Relaxed structures: LaSe2

In LaSe2, one Se atom in 16 (site 4 of 4) was replaced by S, As or Sb. All runs used one cell of 24 atoms, in which the atoms and the lattice relaxed.

S substituting for Se (site 4 of 4) in LaSe2 (Pma2), 1 in 16, relaxed in r2SCAN:
24
Lattice="0 -8.5484 0.0134 8.4929 -4.2742 0.0067 0 4.2605 8.6286" pbc="T T T"
La 8.487 -8.555 0.031
La 4.252 -4.281 0.025
Se 6.367 -10.642 0.781
Se 2.123 -6.449 0.806
Se 6.372 -6.368 0.774
Se 2.123 -2.191 0.793
Se 4.235 -8.543 3.088
Se 0.001 -4.28 3.115
Se 4.246 -4.28 3.115
Se 0.011 0.006 3.075
La 6.389 -6.252 3.836
La 6.351 -1.978 3.83
La 2.123 -6.551 3.937
La 2.123 -2.308 3.885
Se 6.375 -3.778 6.243
Se 6.364 -8.052 6.25
Se 4.302 -6.452 6.3
S 2.123 -4.853 6.284
Se 8.437 -2.178 6.293
Se 0.021 -2.121 6.286
Se 4.225 -2.121 6.286
Se 2.123 -0.472 6.266
La 0.04 -4.293 8.595
La 4.206 -4.293 8.595

S substituting for Se (site 4 of 4) in LaSe2 (Pma2), 1 in 16, relaxed in PBEsol:
24
Lattice="0 -8.4008 0.0093 8.3601 -4.2004 0.0046 0 4.1909 8.4947" pbc="T T T"
La 8.356 -8.404 0.022
La 4.185 -4.204 0.017
Se 6.268 -10.466 0.749
Se 6.272 -6.265 0.745
Se 2.09 -6.328 0.774
Se 2.09 -2.142 0.773
Se 4.17 -8.395 3.049
Se 0.011 0.006 3.04
Se 0.001 -4.206 3.073
Se 4.179 -4.206 3.073
La 6.286 -6.166 3.783
La 2.09 -2.25 3.839
La 6.254 -1.965 3.778
La 2.09 -6.418 3.865
Se 6.274 -3.778 6.149
Se 6.266 -7.979 6.153
Se 4.219 -6.325 6.189
S 2.09 -4.712 6.181
Se 0.01 -2.089 6.179
Se 4.17 -2.089 6.179
Se 8.321 -2.124 6.184
Se 2.09 -0.392 6.168
La 0.036 -4.212 8.463
La 4.144 -4.212 8.463

As substituting for Se (site 4 of 4) in LaSe2 (Pma2), 1 in 16, spin-polarized, relaxed in r2SCAN:
24
Lattice="0 -8.5059 0.0036 8.4753 -4.2529 0.0018 0 4.2493 8.7121" pbc="T T T"
La 4.231 -8.51 0.065
La 0.006 -0.004 0.062
Se 6.357 -10.598 0.799
Se 2.119 -6.393 0.774
Se 6.356 -6.346 0.797
Se 2.119 -2.172 0.799
Se 8.46 -8.491 3.075
Se 4.253 -4.238 3.073
Se 4.251 -8.513 3.164
Se 8.462 -4.261 3.162
La 2.119 -6.47 3.834
La 6.312 -6.264 3.937
La 2.119 -2.259 3.861
La 6.401 -2.011 3.936
Se 6.448 -8.167 6.32
Se 8.456 -6.49 6.336
Se 3.989 -6.245 6.332
As 2.119 -4.608 6.309
Se 6.265 -3.914 6.318
Se 4.257 -2.237 6.334
Se 2.119 -0.452 6.305
Se 0.248 2.261 6.328
La 8.462 -4.242 8.669
La 4.251 0.011 8.667

As substituting for Se (site 4 of 4) in LaSe2 (Pma2), 1 in 16, spin-polarized, relaxed in PBEsol:
24
Lattice="0 -8.343 0.0024 8.3231 -4.1715 0.0012 0 4.1692 8.5939" pbc="T T T"
La 4.156 -8.348 0.058
La 0.005 -0.005 0.056
Se 2.081 -6.258 0.749
Se 6.244 -10.406 0.785
Se 6.24 -6.234 0.783
Se 2.081 -2.126 0.765
Se 8.305 -8.329 3.049
Se 4.18 -4.158 3.048
Se 4.172 -8.351 3.123
Se 8.313 -4.179 3.121
La 2.081 -6.32 3.784
La 2.081 -2.186 3.798
La 6.209 -6.172 3.891
La 6.275 -2 3.889
Se 6.313 -8.079 6.24
Se 3.954 -6.151 6.236
As 2.081 -4.439 6.224
Se 6.171 -3.907 6.239
Se 0.021 -2.175 6.24
Se 4.14 -2.175 6.24
Se 2.081 -0.352 6.212
Se 0.208 2.192 6.234
La 8.307 -4.163 8.563
La 4.177 0.009 8.562

Sb substituting for Se (site 4 of 4) in LaSe2 (Pma2), 1 in 16, spin-polarized, relaxed in r2SCAN:
24
Lattice="0 -8.5322 -0.0024 8.5253 -4.2661 -0.0012 0 4.2686 8.7421" pbc="T T T"
La 4.294 -8.536 0.1
La 8.494 -4.27 0.102
Se 6.398 -10.633 0.809
Se 2.131 -6.409 0.775
Se 6.39 -6.367 0.81
Se 2.131 -2.174 0.762
Se 8.504 -8.514 3.071
Se 4.284 -4.248 3.072
Se 4.284 -8.542 3.177
Se 8.504 -4.276 3.179
La 2.131 -6.5 3.815
La 2.131 -2.231 3.793
La 6.338 -6.288 3.969
La 6.45 -2.022 3.97
Se 6.501 -8.219 6.347
Se 4.057 -6.309 6.332
Sb 2.131 -4.462 6.327
Se 6.287 -3.953 6.348
Se 2.131 -0.471 6.307
Se 0.206 2.224 6.334
Se 8.505 -6.495 6.353
Se 4.283 -2.229 6.355
La 8.515 -4.249 8.687
La 4.273 0.017 8.689

Sb substituting for Se (site 4 of 4) in LaSe2 (Pma2), 1 in 16, spin-polarized, relaxed in PBEsol:
24
Lattice="0 -8.3716 -0.0029 8.3731 -4.1858 -0.0014 0 4.1888 8.6191" pbc="T T T"
La 4.217 -8.376 0.089
La 8.342 -4.19 0.09
Se 2.093 -6.279 0.74
Se 2.093 -2.126 0.731
Se 6.284 -10.444 0.795
Se 6.276 -6.259 0.796
Se 4.207 -8.38 3.132
Se 8.353 -8.358 3.053
Se 4.207 -4.172 3.054
Se 8.353 -4.194 3.134
La 2.093 -2.154 3.739
La 2.093 -6.351 3.758
La 6.243 -6.203 3.916
La 6.317 -2.017 3.917
Se 4.025 -6.228 6.238
Sb 2.093 -4.326 6.236
Se 2.093 -0.332 6.214
Se 0.161 2.144 6.241
Se 6.367 -8.145 6.263
Se 6.193 -3.959 6.264
Se 0.019 -2.146 6.253
Se 4.168 -2.146 6.253
La 8.359 -4.173 8.585
La 4.2 0.013 8.586
